Relaxed surfaces of SiN4Be4 (Pmma)

Miller indices refer to the conventional cell with roughly a = 11.5 Å, b = 2.9 Å, c = 4.1 Å. A slab's termination, or an adsorbate's site, needn't be the most stable one. Unless it was free, the lattice is the bulk crystal's, which may come from another functional.

A (011) slab (40 Be, 40 N and 10 Si atoms), relaxed in r2SCAN:
90
Lattice="4.993 0 0 0 11.3744 0 0 0 24.1949" pbc="T T F"
Be 0.781 5.714 7.069
Be 0.781 11.347 7.069
N 1.842 7.077 7.235
Be 3.511 7.102 7.156
Si 1.057 8.531 7.176
N 1.842 9.985 7.235
Be 3.511 9.96 7.156
N 1.496 1.368 7.342
N 1.496 4.319 7.342
N 3.952 2.844 7.351
N 4.192 5.733 7.529
N 4.361 8.531 7.477
N 4.192 11.329 7.529
Si 2.335 2.844 7.703
Be 4.837 1.613 7.82
Be 4.837 4.074 7.82
Be 2.648 0.421 7.964
Be 2.648 5.266 7.964
Be 4.261 5.815 9.225
Be 4.261 11.247 9.225
Si 4.451 8.531 9.343
Be 1.912 7.149 9.38
Be 1.912 9.912 9.38
N 2.363 2.844 9.619
N 4.917 1.395 9.717
N 4.917 4.292 9.717
N 2.583 5.691 9.771
N 0.28 7.107 9.84
N 0.28 9.955 9.84
N 2.583 11.37 9.771
N 2.793 8.531 9.856
Be 3.282 1.56 10.237
Si 0.745 2.844 10.192
Be 3.282 4.127 10.237
Be 0.953 0.25 10.364
Be 0.953 5.438 10.364
Be 2.654 5.852 11.526
Be 2.654 11.209 11.526
Be 0.313 7.207 11.61
Be 0.313 9.854 11.61
Si 2.85 8.531 11.659
N 3.324 1.405 12.024
N 0.792 2.844 11.983
N 3.324 4.283 12.024
N 1 0 12.097
N 1 5.687 12.097
N 3.669 7.092 12.171
N 1.208 8.531 12.212
N 3.669 9.97 12.171
Si 4.143 2.844 12.535
Be 1.687 1.52 12.585
Be 1.687 4.167 12.585
Be 4.339 0.165 12.669
Be 4.339 5.522 12.669
Be 1.047 5.937 13.831
Be 1.047 11.125 13.831
Be 3.711 7.247 13.958
Si 1.255 8.531 14.003
Be 3.711 9.814 13.958
N 4.2 2.844 14.339
N 4.41 0.004 14.424
N 1.72 1.419 14.355
N 1.72 4.268 14.355
N 4.41 5.683 14.424
N 2.077 7.082 14.478
N 2.077 9.979 14.478
N 4.63 8.531 14.576
Be 0.088 1.462 14.814
Be 0.088 4.225 14.814
Si 2.542 2.844 14.852
Be 2.732 0.128 14.97
Be 2.732 5.56 14.97
Be 4.345 6.108 16.231
Be 4.345 10.954 16.231
Be 2.156 7.3 16.375
Be 2.156 9.761 16.375
Si 4.658 8.531 16.492
N 2.801 0.046 16.666
N 2.632 2.844 16.718
N 2.801 5.642 16.666
N 3.041 8.531 16.844
N 0.504 7.055 16.853
N 0.504 10.006 16.853
N 0.158 1.39 16.96
Be 3.482 1.414 17.039
Si 0.943 2.844 17.018
N 0.158 4.297 16.96
Be 3.482 4.273 17.039
Be 1.219 0.027 17.126
Be 1.219 5.66 17.126

A (412) slab (64 Be, 64 N and 16 Si atoms), relaxed in r2SCAN:
144
Lattice="6.9895 0 0 2.138 13.178 0 0 0 24.0897" pbc="T T F"
Be 2.143 11.816 6.597
Be 4.717 10.185 6.695
N 3.522 1.327 6.781
N 8.062 12.909 6.806
N 3.407 10.98 6.908
N 1.095 3.005 6.951
Be 4.141 4.428 7.036
Be 6.429 13.071 7.008
Si 1.936 1.539 7.097
Be 6.443 2.868 7.102
N 5.826 4.417 7.077
N 3.759 6.024 7.122
N 5.982 9.421 7.082
Be 7.49 4.546 7.208
N 1.324 7.588 7.154
Be 7.541 9.063 7.28
Be 5.386 5.986 7.387
Si 2.975 7.461 7.403
Be 6.552 10.665 8.065
N 1.216 0.471 8.236
Be 2.752 10.091 8.189
Be 4.072 11.992 8.233
N 5.769 12.093 8.231
Si 6.453 0.446 8.251
Be 4.104 1.978 8.253
N 5.828 2.095 8.39
Be 1.815 3.565 8.438
N 3.559 3.663 8.448
N 8.094 10.129 8.448
N 3.636 8.546 8.492
Be 5.41 8.534 8.457
N 1.328 5.194 8.561
N 6.015 6.837 8.614
Si 7.745 6.835 8.625
Be 5.281 3.759 8.657
Be 3.074 5.281 8.687
N 3.419 11.119 9.678
Be 8.651 11.154 9.746
Si 6.298 12.806 9.698
N 8.05 12.796 9.71
Be 1.833 1.138 9.754
N 3.555 1.285 9.788
Be 7.491 9.252 9.769
Be 6.532 2.641 9.851
N 1.292 2.815 9.916
N 5.801 9.316 9.939
Be 4.141 9.595 9.909
Be 3.039 2.932 10.025
N 6.03 4.37 10.046
Be 3.056 7.605 10.008
N 1.324 7.663 10.034
Be 0.769 4.461 10.121
N 3.707 6.006 10.07
Si 5.464 6.024 10.091
Be 6.518 0.299 11.145
Si 3.975 11.939 11.098
N 5.725 11.956 11.121
N 1.26 0.415 11.194
Be 4.251 1.826 11.245
Be 5.297 8.387 11.233
Be 6.334 10.338 11.203
N 8.09 10.263 11.163
N 5.999 1.971 11.341
N 3.547 8.554 11.313
Be 0.749 2.121 11.447
Be 7.773 6.76 11.427
Be 1.812 8.722 11.387
N 3.747 3.53 11.46
Be 5.484 3.637 11.536
N 1.421 5.162 11.529
Si 3.172 5.172 11.537
N 6.037 6.841 11.478
Be 1.965 0.976 12.643
N 5.804 9.434 12.612
N 3.431 11.113 12.561
Si 8.669 11.103 12.553
Be 6.357 12.638 12.553
N 8.094 12.744 12.63
N 3.705 1.126 12.749
Be 3.04 7.553 12.703
Be 4.068 9.514 12.663
Be 5.453 1.271 12.845
N 1.305 7.721 12.777
N 1.454 2.682 12.896
Be 3.185 2.798 12.945
Be 5.507 5.937 12.887
N 3.751 6.012 12.926
Be 6.544 7.888 12.857
Si 0.877 4.336 12.992
N 6.116 4.319 12.968
Si 6.377 10.251 13.999
N 8.134 10.269 14.02
Be 4.082 11.814 13.968
N 5.812 11.905 14.044
Be 6.664 0.165 14.065
N 3.528 8.612 14.056
Be 1.796 8.67 14.081
N 1.421 0.282 14.173
Be 3.171 0.456 14.239
Be 7.7 6.68 14.181
N 6.04 6.959 14.151
N 6.148 1.812 14.302
Be 0.881 1.959 14.335
Be 3.19 5.121 14.344
Be 4.35 7.023 14.321
N 3.791 3.479 14.38
Si 5.544 3.469 14.392
N 1.432 5.156 14.412
Be 8.767 10.994 15.402
Be 6.561 12.516 15.433
Si 4.096 9.44 15.464
N 5.827 9.438 15.476
N 3.523 11.081 15.528
N 3.747 6.146 15.642
Be 6.431 7.741 15.633
N 8.205 7.729 15.598
N 8.282 12.612 15.642
N 3.875 1.002 15.699
Be 3.036 12.71 15.652
Be 5.599 1.119 15.836
Si 3.25 2.651 15.838
N 1.498 2.626 15.854
N 6.072 4.182 15.858
Be 0.78 4.283 15.856
Be 2.1 6.184 15.9
Be 5.289 5.61 16.025
Si 1.877 8.814 16.687
Be 6.455 10.289 16.702
Be 4.3 7.212 16.81
N 3.528 8.687 16.935
Be 4.351 11.729 16.882
Be 3.261 0.229 16.988
Si 0.777 1.558 16.993
N 5.859 6.854 17.008
N 8.082 10.251 16.967
N 6.016 11.858 17.012
N 1.619 0.092 17.138
Be 5.412 3.204 17.082
Be 7.7 11.846 17.053
N 1.445 5.295 17.182
N 6.181 1.77 17.308
N 3.779 3.366 17.284
Be 7.124 6.09 17.395
Be 2.708 4.459 17.492

A (401) slab (40 Be, 40 N and 10 Si atoms), relaxed in r2SCAN:
90
Lattice="2.8239 0 0 0 20.0165 0 0 0 24.5844" pbc="T T F"
Si 0 0.847 6.818
Be 0 15.863 7.08
Be 1.412 18.456 7.064
Be 1.412 3.433 7.236
N 1.412 1.729 7.342
Be 0 5.834 7.272
N 1.412 6.774 7.427
Be 0 7.845 7.381
N 1.412 16.856 7.425
N 0 19.217 7.401
N 0 4.174 7.539
N 0 9.397 7.687
N 1.412 12.018 7.706
Be 1.412 10.376 7.825
N 0 14.5 7.823
Si 0 12.796 8.232
Be 0 17.424 8.363
Be 1.412 15.021 8.502
Be 1.412 1.794 9.232
Be 0 19.437 9.218
Si 0 4.199 9.301
Be 1.412 6.793 9.291
Be 0 9.145 9.372
N 1.412 0.178 9.859
N 0 2.518 9.851
N 1.412 5.013 9.856
N 0 7.514 9.894
N 1.412 10.155 9.938
N 0 12.81 10.049
N 0 17.834 9.963
N 1.412 15.393 10.105
Be 0 11.096 10.258
Be 1.412 13.654 10.554
Be 0 0.926 10.676
Si 0 16.197 10.71
Be 1.412 18.592 10.682
Be 0 2.788 11.579
Be 1.412 5.162 11.561
Si 0 7.536 11.589
Be 1.412 10.017 11.655
Be 0 12.589 11.815
N 1.412 8.363 12.234
N 0 10.892 12.17
N 0 1.195 12.324
N 1.412 3.545 12.292
N 0 5.894 12.26
N 1.412 13.553 12.292
N 0 16.213 12.415
N 1.412 18.743 12.351
Be 0 14.517 12.77
Be 1.412 17.089 12.93
Be 1.412 1.927 13.024
Be 0 4.301 13.006
Si 0 19.569 12.996
Be 0 6.164 13.909
Be 1.412 8.513 13.902
Si 0 10.909 13.875
Be 1.412 13.452 14.03
Be 0 16.01 14.327
N 1.412 11.713 14.479
N 0 14.295 14.535
N 0 9.272 14.621
N 1.412 16.951 14.646
N 1.412 2.076 14.728
N 0 4.572 14.734
N 1.412 6.911 14.725
N 0 19.592 14.69
Be 0 17.961 15.213
Be 1.412 0.296 15.294
Si 0 2.891 15.283
Be 1.412 5.296 15.352
Be 0 7.669 15.367
Be 1.412 12.085 16.083
Be 0 9.682 16.222
Si 0 14.31 16.352
N 0 12.606 16.762
Be 1.412 16.73 16.759
N 1.412 15.088 16.878
N 0 17.709 16.897
N 0 2.915 17.045
N 1.412 0.316 17.157
N 1.412 5.36 17.242
N 0 7.889 17.183
N 1.412 10.25 17.16
Be 0 19.261 17.203
Be 0 1.255 17.312
Be 1.412 3.657 17.348
Be 1.412 8.65 17.52
Be 0 11.243 17.504
Si 0 6.242 17.766

A (010) slab (64 Be, 64 N and 16 Si atoms), relaxed in r2SCAN:
144
Lattice="8.2353 0 0 0 11.3744 0 0 0 25.0158" pbc="T T F"
N 1.931 1.305 6.796
N 1.931 4.382 6.796
N 2.186 6.993 6.796
N 2.186 10.069 6.796
Be 3.058 0.105 7.073
Si 2.477 2.844 7.06
Be 3.058 5.582 7.073
Be 1.06 5.792 7.073
Si 1.641 8.531 7.06
Be 1.06 11.269 7.073
N 3.824 2.844 8.201
N 0.294 8.531 8.201
N 4.063 0.032 8.348
Be 0.713 1.528 8.334
N 8.058 2.844 8.277
Be 0.713 4.16 8.334
N 0.055 5.72 8.348
N 4.063 5.655 8.348
Be 3.405 7.215 8.334
N 4.295 8.531 8.277
Be 3.405 9.847 8.334
N 0.055 11.342 8.348
Be 4.755 1.474 8.449
Be 4.755 4.213 8.449
Be 7.598 7.161 8.449
Be 7.598 9.901 8.449
Be 7.194 0.219 9.632
N 5.96 1.413 9.602
Si 6.997 2.844 9.557
N 5.96 4.275 9.602
Be 7.194 5.468 9.632
Be 5.159 5.906 9.632
N 6.393 7.1 9.602
Si 5.356 8.531 9.557
N 6.393 9.962 9.602
Be 5.159 11.155 9.632
N 1.869 1.4 9.725
Si 2.799 2.844 9.74
N 1.869 4.287 9.725
N 2.248 7.087 9.725
Si 1.319 8.531 9.74
N 2.248 9.975 9.725
Be 3.07 0.175 9.755
Be 3.07 5.512 9.755
Be 1.048 5.863 9.755
Be 1.048 11.199 9.755
N 8.218 0.009 11.106
Be 0.828 1.531 11.115
Be 4.984 1.505 11.081
N 3.886 2.844 11.094
N 7.966 2.844 11.081
Be 0.828 4.156 11.115
Be 4.984 4.182 11.081
N 4.135 5.696 11.106
N 8.218 5.678 11.106
Be 3.29 7.218 11.115
Be 7.369 7.193 11.081
N 0.232 8.531 11.094
N 4.387 8.531 11.081
Be 3.29 9.844 11.115
Be 7.369 9.869 11.081
N 4.135 11.366 11.106
Be 3.084 0.175 12.518
Be 7.201 0.175 12.498
N 1.869 1.404 12.525
N 5.987 1.404 12.491
Si 2.848 2.844 12.531
Si 6.965 2.844 12.485
N 1.869 4.283 12.525
N 5.987 4.283 12.491
Be 3.084 5.512 12.518
Be 7.201 5.512 12.498
Be 1.034 5.862 12.518
Be 5.152 5.862 12.498
N 2.249 7.092 12.525
N 6.366 7.092 12.491
Si 1.27 8.531 12.531
Si 5.388 8.531 12.485
N 2.249 9.97 12.525
N 6.366 9.97 12.491
Be 1.034 11.199 12.518
Be 5.152 11.199 12.498
N 4.1 0.009 13.91
Be 0.866 1.505 13.935
Be 4.945 1.531 13.9
N 3.849 2.844 13.935
N 8.003 2.844 13.922
Be 0.866 4.182 13.935
Be 4.945 4.156 13.9
N 0.017 5.696 13.91
N 4.1 5.678 13.91
Be 3.251 7.193 13.935
Be 7.408 7.218 13.9
N 0.269 8.531 13.935
N 4.35 8.531 13.922
Be 7.408 9.844 13.9
Be 3.251 9.869 13.935
N 0.017 11.366 13.91
Be 7.187 0.175 15.261
N 5.987 1.4 15.291
Si 6.916 2.844 15.276
N 5.987 4.287 15.291
Be 7.187 5.512 15.261
Be 5.166 5.863 15.261
N 6.366 7.087 15.291
Si 5.437 8.531 15.276
N 6.366 9.975 15.291
Be 5.166 11.199 15.261
Be 3.076 0.219 15.383
N 1.843 1.413 15.414
N 1.843 4.275 15.414
Be 3.076 5.468 15.383
Be 1.042 5.906 15.383
N 2.275 7.1 15.414
N 2.275 9.962 15.414
Be 1.042 11.155 15.383
Si 2.879 2.844 15.459
Si 1.238 8.531 15.459
Be 0.637 1.474 16.567
Be 0.637 4.213 16.567
Be 3.48 7.161 16.567
Be 3.48 9.901 16.567
N 8.18 0.032 16.668
Be 4.831 1.528 16.682
N 3.94 2.844 16.739
Be 4.831 4.16 16.682
N 4.173 5.72 16.668
N 8.18 5.655 16.668
Be 7.522 7.215 16.682
N 0.177 8.531 16.739
Be 7.522 9.847 16.682
N 4.173 11.342 16.668
N 7.942 2.844 16.815
N 4.411 8.531 16.815
Be 7.175 0.105 17.943
Be 7.175 5.582 17.943
Be 5.178 5.792 17.943
Be 5.178 11.269 17.943
Si 6.594 2.844 17.956
Si 5.759 8.531 17.956
N 6.049 1.305 18.22
N 6.049 4.382 18.22
N 6.304 6.993 18.22
N 6.304 10.069 18.22
